Relaxed surfaces of Hf2TeB (P63/mmc)

Miller indices refer to the conventional cell with roughly a = 3.6 Å, c = 13.1 Å. A slab's termination, or an adsorbate's site, needn't be the most stable one. Unless it was free, the lattice is the bulk crystal's, which may come from another functional.

A (10-10) slab (8 B, 16 Hf and 8 Te atoms), relaxed in r2SCAN:
32
Lattice="3.6185 0 0 0 13.1933 0 0 0 28.5796" pbc="T T F"
Te 1.809 3.298 7.273
Hf 0 1.425 8.786
Hf 0 5.171 8.786
B 1.809 0.222 9.68
B 1.809 6.375 9.68
Hf 0 7.636 10.713
Hf 0 12.154 10.713
Te 0 3.298 10.824
Te 1.809 9.895 11.254
Hf 1.809 1.264 11.845
Hf 1.809 5.332 11.845
B 0 0.027 12.765
B 0 6.57 12.765
Hf 1.809 7.804 13.711
Hf 1.809 11.985 13.711
Te 1.809 3.298 13.971
Te 0 9.895 14.609
Hf 0 1.208 14.868
Hf 0 5.389 14.868
B 1.809 6.623 15.814
B 1.809 13.166 15.814
Hf 0 7.861 16.735
Hf 0 11.929 16.735
Te 0 3.298 17.326
Te 1.809 9.895 17.755
Hf 1.809 1.039 17.867
Hf 1.809 5.558 17.867
B 0 6.818 18.9
B 0 12.972 18.9
Hf 1.809 8.022 19.794
Hf 1.809 11.768 19.794
Te 0 9.895 21.307

A (0001) slab (4 B, 8 Hf and 4 Te atoms), relaxed in r2SCAN:
16
Lattice="3.6185 0 0 0 6.2675 0 0 0 28.1933" pbc="T T F"
Te 1.809 5.337 7.486
Hf 0 4.267 9.561
Hf 1.809 0.928 9.67
B 1.809 3.118 10.719
B 0 6.252 10.835
Hf 0 2.105 11.98
Hf 1.809 5.168 12.03
Te 1.809 1.029 14.068
Te 0 4.163 14.125
Hf 0 2.034 16.163
Hf 1.809 5.239 16.213
B 1.809 3.118 17.358
B 0 6.251 17.474
Hf 0 4.062 18.523
Hf 1.809 1.133 18.632
Te 0 2.203 20.707

A (10-12) slab (8 B, 16 Hf and 8 Te atoms), relaxed in r2SCAN:
32
Lattice="3.6185 0 0 0 14.6063 0 0 0 26.4174" pbc="T T F"
Hf 0 3.86 7.81
Te 0 1.076 8.128
Hf 1.809 13.409 8.849
B 1.809 4.465 8.978
B 0 11.984 9.128
Te 0 8.159 9.16
Hf 1.809 10.362 9.563
Hf 1.809 2.511 10.352
Hf 0 5.172 10.467
Te 1.809 14.451 11.42
Hf 0 12.096 11.521
B 0 3.204 11.773
B 1.809 10.576 11.872
Te 1.809 6.711 12.139
Hf 0 9.026 12.145
Hf 0 1.284 13.228
Hf 1.809 3.91 13.189
Hf 1.809 10.774 14.272
Te 0 13.089 14.278
B 0 9.224 14.545
B 1.809 1.99 14.644
Hf 1.809 7.704 14.897
Te 0 5.349 14.997
Hf 1.809 0.021 15.95
Hf 0 2.682 16.065
Hf 0 9.438 16.854
B 1.809 7.816 17.29
Te 1.809 11.641 17.258
B 0 0.728 17.44
Hf 0 6.391 17.568
Te 1.809 4.117 18.289
Hf 1.809 1.333 18.607

A (10-13) slab (20 B, 40 Hf and 20 Te atoms), relaxed in r2SCAN:
80
Lattice="7.2371 0 0 1.8093 16.2002 0 0 0 27.7605" pbc="T T F"
B 7.238 5.074 7.828
Te 1.815 8.799 8.337
Te 5.422 8.799 8.345
Te 7.236 0.162 8.395
Te 3.618 0.308 8.653
Hf 7.237 3.042 8.677
Hf 3.618 3.208 8.68
B 1.81 12.595 8.943
B 5.427 12.593 8.923
Hf 3.62 14.079 8.874
Hf 7.236 14.076 8.874
Hf 1.738 5.696 9.078
Hf 5.5 5.695 9.079
Hf 3.616 10.922 9.076
Hf 7.24 10.91 9.08
B 1.831 3.512 10.082
B 5.405 3.511 10.08
Hf 1.834 1.309 11.015
Hf 5.402 1.309 11.016
Te 3.619 6.852 11.037
Te 7.237 6.834 11.053
Hf 1.808 12.295 11.293
Hf 5.43 12.296 11.286
B 3.619 10.728 11.392
B 7.236 10.719 11.39
Hf 1.814 9.128 11.453
Hf 5.423 9.128 11.451
Te 3.617 14.664 11.584
Te 7.239 14.665 11.587
Hf 3.62 3.883 11.656
Hf 7.235 3.86 11.658
B 3.618 1.679 12.565
B 7.237 1.674 12.566
Te 1.806 5.038 13.63
Te 5.431 5.035 13.635
Hf 1.813 15.737 13.66
Hf 5.425 15.735 13.668
Hf 3.618 10.496 13.78
Hf 7.237 10.495 13.791
B 1.809 8.926 13.88
B 5.428 8.926 13.88
Hf 3.618 7.357 13.969
Hf 7.237 7.356 13.98
Hf 1.806 2.115 14.1
Hf 5.43 2.117 14.093
Te 1.813 12.814 14.131
Te 5.425 12.817 14.126
B 3.618 16.178 15.195
B 7.238 16.172 15.196
Hf 3.621 13.992 16.103
Hf 7.236 13.969 16.105
Te 3.616 3.186 16.174
Te 7.239 3.188 16.176
Hf 1.804 8.724 16.307
Hf 5.433 8.724 16.309
B 3.619 7.133 16.37
B 7.236 7.124 16.369
Hf 1.811 5.557 16.468
Hf 5.426 5.556 16.475
Hf 3.644 0.343 16.745
Hf 7.212 0.342 16.746
Te 3.619 11.018 16.707
Te 7.237 11 16.724
B 1.787 14.34 17.678
B 5.45 14.341 17.68
Hf 3.615 6.942 18.68
Hf 7.24 6.93 18.685
Hf 1.881 12.156 18.682
Hf 5.356 12.157 18.682
B 1.809 5.257 18.818
B 5.429 5.259 18.837
Hf 3.62 3.776 18.886
Hf 7.235 3.773 18.886
Te 5.429 1.343 19.108
Hf 7.238 14.644 19.08
Hf 3.619 14.81 19.083
Te 1.81 1.49 19.366
Te 1.804 9.053 19.424
Te 5.434 9.053 19.415
B 3.618 12.778 19.932

A (10-13) slab (10 B, 20 Hf and 10 Te atoms), relaxed in r2SCAN with the first 15 atoms held:
40
Lattice="3.6185 0 0 1.8093 16.2002 0 0 0 26.7614" pbc="T T F"
Te 3.619 6.846 11.115
Hf 1.809 12.336 11.18
B 3.619 10.744 11.328
Hf 1.809 9.153 11.477
Te 3.619 14.643 11.541
Hf 3.619 3.933 11.605
B 3.619 1.735 12.604
Hf 1.809 15.737 13.603
Te 1.809 5.027 13.668
Hf 3.619 10.518 13.732
B 1.809 8.926 13.88
Hf 3.619 7.334 14.029
Te 1.809 12.824 14.093
Hf 1.809 2.114 14.157
B 3.619 16.117 15.156
B 3.619 5.122 7.868
Te 1.809 8.794 8.341
Te 3.619 0.206 8.533
Hf 3.619 3.067 8.672
B 1.809 12.587 8.842
Hf 3.619 14.074 8.808
Hf 1.809 5.776 9.012
Hf 3.619 10.907 9.014
B 1.809 3.526 10.094
Hf 1.809 1.346 11.023
Hf 3.619 13.924 16.106
Te 3.619 3.176 16.219
Hf 1.809 8.715 16.325
B 3.619 7.124 16.406
Hf 1.809 5.551 16.504
Hf 3.619 0.307 16.732
Te 3.619 11.007 16.691
B 1.809 14.328 17.643
Hf 1.809 12.225 18.576
Hf 3.619 6.941 18.716
Hf 3.619 3.769 18.923
B 1.809 5.254 18.874
Hf 3.619 14.66 19.06
Te 1.809 1.356 19.183
Te 1.809 9.085 19.422

A (10-11) slab (8 B, 16 Hf and 8 Te atoms), relaxed in r2SCAN with the first 13 atoms held:
32
Lattice="3.6185 0 0 1.8093 13.5604 0 0 0 28.2376" pbc="T T F"
B 3.619 4.97 11.845
Te 1.809 1.519 12.099
Hf 1.809 12.807 12.633
Hf 1.809 5.906 13.141
B 3.619 11.388 13.369
Hf 3.619 3.309 13.598
Hf 1.809 9.969 14.106
Te 3.619 7.696 14.64
B 1.809 4.245 14.894
Te 3.619 0.795 15.148
Hf 3.619 12.082 15.682
Hf 3.619 5.181 16.19
B 1.809 10.664 16.418
Hf 3.619 4.744 7.863
Te 3.619 2.084 8.678
B 1.809 5.656 8.831
Hf 3.619 13.532 9.798
Hf 3.619 6.542 10.213
B 1.809 12.167 10.339
Hf 1.809 3.975 10.575
Hf 3.619 10.757 11.148
Te 1.809 8.497 11.356
Hf 1.809 2.608 16.674
Hf 3.619 9.252 17.071
Te 1.809 6.984 17.618
B 3.619 3.655 17.971
Te 3.619 13.537 18.449
Hf 1.809 11.319 18.632
Hf 1.809 4.636 19.105
B 3.619 9.782 19.391
Hf 1.809 8.4 19.996
Te 3.619 6.203 21.004

A (20-23) slab (14 B, 28 Hf and 14 Te atoms), relaxed in r2SCAN with the first 24 atoms held:
56
Lattice="3.6185 0 0 1.8093 28.0113 0 0 0 26.8451" pbc="T T F"
Te 1.809 0.653 11.719
Hf 3.619 9.886 11.682
B 3.619 4.111 11.842
Hf 1.809 19.431 11.756
Hf 3.619 16.801 11.928
Te 1.809 7.568 11.965
Hf 1.809 26.347 12.002
B 3.619 24.856 12.58
Hf 1.809 4.9 13.232
Te 3.619 14.133 13.195
Hf 1.809 23.365 13.158
B 1.809 17.59 13.318
Hf 3.619 2.269 13.404
Te 3.619 21.048 13.441
Hf 1.809 11.815 13.478
B 3.619 10.325 14.056
Hf 1.809 8.834 14.634
Hf 3.619 18.38 14.708
Te 1.809 27.612 14.671
B 1.809 3.059 14.794
Te 3.619 6.516 14.917
Hf 1.809 15.749 14.88
Hf 3.619 25.295 14.954
B 1.809 23.804 15.532
Hf 3.619 4.312 7.899
Te 3.619 1.554 8.367
B 1.809 5.131 8.954
Hf 1.809 17.81 9.293
Hf 3.619 27.346 9.264
B 1.809 25.941 9.665
Te 1.809 15.074 9.877
Te 1.809 22.155 10.249
B 3.619 18.597 10.348
Hf 3.619 24.377 10.32
Hf 3.619 5.865 10.433
Hf 1.809 3.267 10.49
Hf 3.619 12.831 10.746
B 1.809 11.372 11.091
Hf 3.619 22.324 16.02
Hf 3.619 3.899 16.133
Hf 1.809 1.231 16.263
Hf 3.619 10.795 16.314
B 3.619 16.627 16.309
Te 1.809 20.008 16.324
Te 1.809 13.025 16.363
B 1.809 9.233 16.972
Hf 3.619 7.823 17.378
Hf 1.809 17.499 17.533
B 3.619 2.083 17.683
Hf 1.809 24.212 17.804
Te 3.619 26.444 17.864
Te 1.809 5.585 18.239
B 3.619 22.604 18.393
Hf 1.809 2.83 18.765
Hf 1.809 21.162 18.836
Te 3.619 18.864 19.598

A (11-24) slab (14 B, 28 Hf and 14 Te atoms), relaxed in r2SCAN:
56
Lattice="6.2675 0 0 0 15.0479 0 0 0 25.6817" pbc="T T F"
Te 5.258 0.351 7.739
Te 1.009 7.874 7.739
Hf 4.338 2.944 7.784
Hf 1.93 10.468 7.784
B 6.258 3.949 8.324
B 0.01 11.473 8.324
Hf 1.92 5.046 8.839
Hf 4.347 12.57 8.839
Hf 0.972 2.037 9.207
Hf 5.295 9.561 9.207
Te 4.153 6.953 9.456
Te 2.114 14.477 9.456
B 3.093 3.194 9.67
B 3.174 10.718 9.67
Hf 5.208 4.238 10.335
Hf 1.06 11.762 10.335
Hf 4.153 1.216 10.658
Hf 2.115 8.739 10.658
B 6.245 2.278 11.302
Te 1.019 6.076 11.256
B 0.023 9.802 11.302
Te 5.249 13.6 11.256
Hf 2.059 3.333 11.888
Hf 4.208 10.857 11.888
Hf 1.086 0.364 12.225
Hf 5.182 7.888 12.225
B 3.134 1.433 12.841
Te 4.137 5.195 12.841
B 3.134 8.957 12.841
Te 2.131 12.719 12.841
Hf 5.182 2.502 13.457
Hf 1.086 10.026 13.457
Hf 2.059 7.057 13.794
Hf 4.208 14.58 13.794
B 0.023 0.588 14.379
Te 1.019 4.314 14.426
B 6.245 8.112 14.379
Te 5.249 11.838 14.426
Hf 2.115 1.65 15.024
Hf 4.153 9.174 15.024
Hf 5.208 6.151 15.346
Hf 1.06 13.675 15.346
B 3.093 7.196 16.012
B 3.174 14.72 16.012
Te 4.153 3.437 16.226
Te 2.114 10.961 16.226
Hf 5.295 0.829 16.474
Hf 0.972 8.353 16.474
Hf 1.92 5.344 16.842
Hf 4.347 12.868 16.842
B 6.258 6.441 17.358
B 0.01 13.965 17.358
Te 1.009 2.515 17.943
Hf 4.338 7.446 17.898
Te 5.258 10.039 17.943
Hf 1.93 14.97 17.898

A (11-26) slab (16 B, 32 Hf and 16 Te atoms), relaxed in r2SCAN:
64
Lattice="6.2675 0 0 0 17.0853 0 0 0 27.7148" pbc="T T F"
Te 5.979 0.102 7.601
Hf 1.12 2.562 7.897
B 3.106 3.701 8.469
Te 4.113 7.77 8.644
Hf 4.112 1.761 9.028
Hf 5.025 4.752 9.158
Hf 5.058 10.292 9.181
B 6.174 2.862 9.771
B 3.141 11.182 9.889
Te 2.142 15.142 10.084
Te 0.994 6.554 10.174
Hf 1.037 0.663 10.337
Hf 2.148 9.156 10.423
Hf 2.042 3.716 10.501
Hf 1.23 12.193 10.608
B 0.042 10.221 11.094
B 3.082 1.612 11.168
Te 5.248 13.953 11.546
Te 4.124 5.364 11.737
Hf 5.23 8.094 11.686
Hf 4.086 16.596 11.75
Hf 5.146 2.533 11.923
Hf 4.188 11.113 11.919
B 6.219 0.487 12.459
B 3.153 9.015 12.529
Hf 1.025 15.494 13.002
Hf 2.035 6.958 13.059
Te 0.982 4.206 13.151
Te 2.128 12.73 13.167
Hf 2.045 1.41 13.267
Hf 1.105 9.947 13.339
B 6.233 7.903 13.858
B 3.099 16.417 13.856
Hf 5.179 5.825 14.448
Hf 4.238 14.373 14.376
Te 5.262 11.59 14.548
Te 4.116 3.029 14.563
Hf 5.168 0.277 14.656
Hf 4.159 8.826 14.713
B 0.019 15.305 15.186
B 3.085 6.747 15.255
Hf 2.012 4.702 15.792
Hf 1.055 13.207 15.796
Te 0.99 1.87 15.978
Hf 0.952 7.724 15.965
Hf 2.096 16.226 16.029
Te 2.115 10.367 16.169
B 6.216 5.623 16.547
B 3.176 14.1 16.621
Hf 4.364 12.128 17.106
Hf 5.176 3.518 17.214
Hf 5.282 15.165 17.292
Hf 4.17 6.572 17.378
Te 4.128 0.681 17.541
Te 5.275 9.178 17.63
B 0.007 13.138 17.826
B 3.04 4.373 17.943
Hf 1.924 14.029 18.534
Hf 1.891 2.483 18.556
Hf 0.978 5.474 18.687
Te 0.979 16.55 19.07
B 6.24 3.534 19.246
Hf 4.254 4.673 19.817
Te 2.845 7.133 20.114

A (11-28) slab (18 B, 36 Hf and 18 Te atoms), relaxed in r2SCAN:
72
Lattice="6.2675 0 0 0 19.5848 0 0 0 26.5393" pbc="T T F"
Te 3.415 5.17 7.208
Te 2.852 14.962 7.208
Hf 2.033 7.565 7.842
Hf 4.234 17.358 7.842
B 0.036 8.583 8.568
B 6.231 18.376 8.568
Hf 5.296 6.588 8.869
Hf 0.972 16.38 8.869
Te 0.967 2.826 9.355
Hf 4.402 9.559 9.378
Te 5.301 12.618 9.355
Hf 1.865 19.351 9.378
B 3.238 7.6 9.741
B 3.03 17.392 9.741
Hf 2.106 5.345 10.007
Hf 4.162 15.138 10.007
Te 4.118 1.427 10.605
Hf 1.109 8.345 10.58
Te 2.15 11.219 10.605
Hf 5.159 18.137 10.58
B 0.067 6.165 10.98
B 6.2 15.957 10.98
Hf 5.298 4.023 11.214
Hf 0.97 13.816 11.214
Hf 4.258 6.971 11.833
Hf 2.009 16.763 11.833
Te 0.975 0.002 12.013
Te 5.292 9.795 12.013
B 3.18 4.871 12.091
B 3.087 14.664 12.091
Hf 2.096 2.739 12.291
Hf 4.171 12.531 12.291
Hf 1.125 5.673 13.051
Hf 5.143 15.466 13.051
B 0 3.539 13.27
Te 2.158 8.435 13.27
B 0 13.331 13.27
Te 4.11 18.228 13.27
Hf 5.143 1.405 13.488
Hf 1.125 11.197 13.488
Hf 4.171 4.339 14.248
Hf 2.096 14.132 14.248
B 3.087 2.207 14.449
B 3.18 11.999 14.449
Te 5.292 7.076 14.526
Te 0.975 16.868 14.526
Hf 2.009 0.107 14.706
Hf 4.258 9.9 14.706
Hf 0.97 3.055 15.325
Hf 5.298 12.847 15.325
B 6.2 0.913 15.559
B 0.067 10.705 15.559
Te 2.15 5.651 15.934
Te 4.118 15.444 15.934
Hf 1.109 8.526 15.959
Hf 5.159 18.318 15.959
Hf 4.162 1.733 16.532
Hf 2.106 11.525 16.532
B 3.238 9.271 16.798
B 3.03 19.063 16.798
Te 5.301 4.252 17.184
Hf 4.402 7.312 17.161
Te 0.967 14.044 17.184
Hf 1.865 17.104 17.161
Hf 0.972 0.491 17.67
Hf 5.296 10.283 17.67
B 0.036 8.287 17.972
B 6.231 18.08 17.972
Hf 2.033 9.305 18.697
Hf 4.234 19.098 18.697
Te 2.852 1.908 19.332
Te 3.415 11.701 19.332

A (11-25) slab (28 B, 56 Hf and 28 Te atoms), relaxed in r2SCAN:
112
Lattice="12.535 0 0 3.1337 15.9968 0 0 0 25.4453" pbc="T T F"
Te 7.296 9.279 7.542
Te 13.567 9.282 7.561
B 12.751 5.302 7.846
Hf 8.212 11.85 7.829
Hf 14.475 11.862 7.815
Te 2.136 0.763 8.241
Te 8.361 0.83 8.274
Hf 2.036 6.365 8.393
Hf 1.099 3.367 8.482
Hf 8.316 6.316 8.48
B 6.29 12.796 8.468
B 12.549 12.796 8.46
Hf 7.348 3.446 8.57
B 9.31 4.45 9.121
Te 4.228 8.162 9.133
Te 10.445 8.169 9.15
Hf 4.366 13.86 9.061
Hf 10.629 13.856 9.081
B 3.113 4.438 9.152
Hf 5.307 10.819 9.153
Hf 11.574 10.814 9.158
Hf 11.48 5.379 9.698
B 3.184 11.922 9.715
B 9.454 11.92 9.73
Hf 5.148 5.362 9.784
Hf 10.351 2.348 9.898
Hf 4.074 2.357 9.91
Te 8.393 15.708 9.891
Te 14.644 15.713 9.889
B 6.194 3.4 10.55
B 12.477 3.371 10.539
Hf 2.122 9.847 10.514
Hf 8.388 9.846 10.529
Hf 7.347 12.896 10.493
Hf 13.603 12.894 10.493
Te 7.281 7.143 10.888
Te 13.546 7.153 10.863
Hf 1.009 1.357 11.249
Hf 7.3 1.37 11.238
Hf 2.03 4.357 11.262
Hf 8.313 4.368 11.294
B 12.566 10.848 11.266
B 6.299 10.85 11.266
Te 5.27 14.636 11.564
Te 11.529 14.634 11.577
Hf 4.208 11.844 11.947
B 3.101 2.36 12.011
B 9.385 2.359 12.004
Hf 5.184 8.858 12.011
Hf 11.45 8.851 12.015
Hf 10.487 11.842 11.961
Te 4.14 6.107 12.358
Te 10.408 6.117 12.371
Hf 4.25 0.36 12.691
Hf 10.502 0.356 12.715
Hf 11.434 3.363 12.73
B 3.135 9.855 12.716
B 9.4 9.861 12.729
Hf 5.151 3.359 12.754
Te 8.395 13.609 13.087
Te 14.662 13.599 13.075
B 6.3 1.359 13.435
B 12.552 1.36 13.441
Hf 7.351 10.857 13.434
Hf 13.62 10.865 13.431
Hf 2.048 7.874 13.484
Hf 8.327 7.872 13.498
Te 1.006 5.082 13.869
Te 7.265 5.08 13.882
Hf 2.102 2.349 14.207
Hf 8.392 2.362 14.196
B 6.236 8.866 14.179
B 12.504 8.868 14.179
Hf 4.222 15.348 14.151
Hf 10.505 15.359 14.183
Te 5.254 12.573 14.557
Te 11.524 12.563 14.582
B 3.207 0.319 14.895
B 9.459 0.348 14.906
Hf 4.147 9.87 14.917
Hf 10.413 9.869 14.932
Hf 5.188 6.82 14.952
Hf 11.467 6.821 14.952
Hf 5.328 1.362 15.535
Hf 11.585 1.371 15.547
Te 4.142 4.008 15.554
Te 10.426 4.002 15.556
B 3.081 7.796 15.716
B 9.351 7.794 15.731
Hf 13.59 14.337 15.747
Hf 7.387 14.354 15.661
Hf 7.228 8.897 16.293
Hf 13.496 8.902 16.288
Te 14.625 11.546 16.296
Te 8.306 11.554 16.312
B 3.225 15.266 16.324
B 9.422 15.278 16.293
Hf 1.906 5.86 16.364
Hf 8.169 5.856 16.384
Hf 2.053 0.273 16.875
Hf 8.302 0.352 16.963
B 6.245 6.919 16.977
B 12.521 6.92 16.985
Hf 4.219 13.399 16.965
Hf 10.499 13.351 17.053
Te 1.04 2.889 17.171
Te 7.266 2.956 17.204
Hf 4.323 7.865 17.617
Hf 10.595 7.853 17.631
B 12.319 14.413 17.599
Te 5.239 10.437 17.903
Te 11.503 10.434 17.884
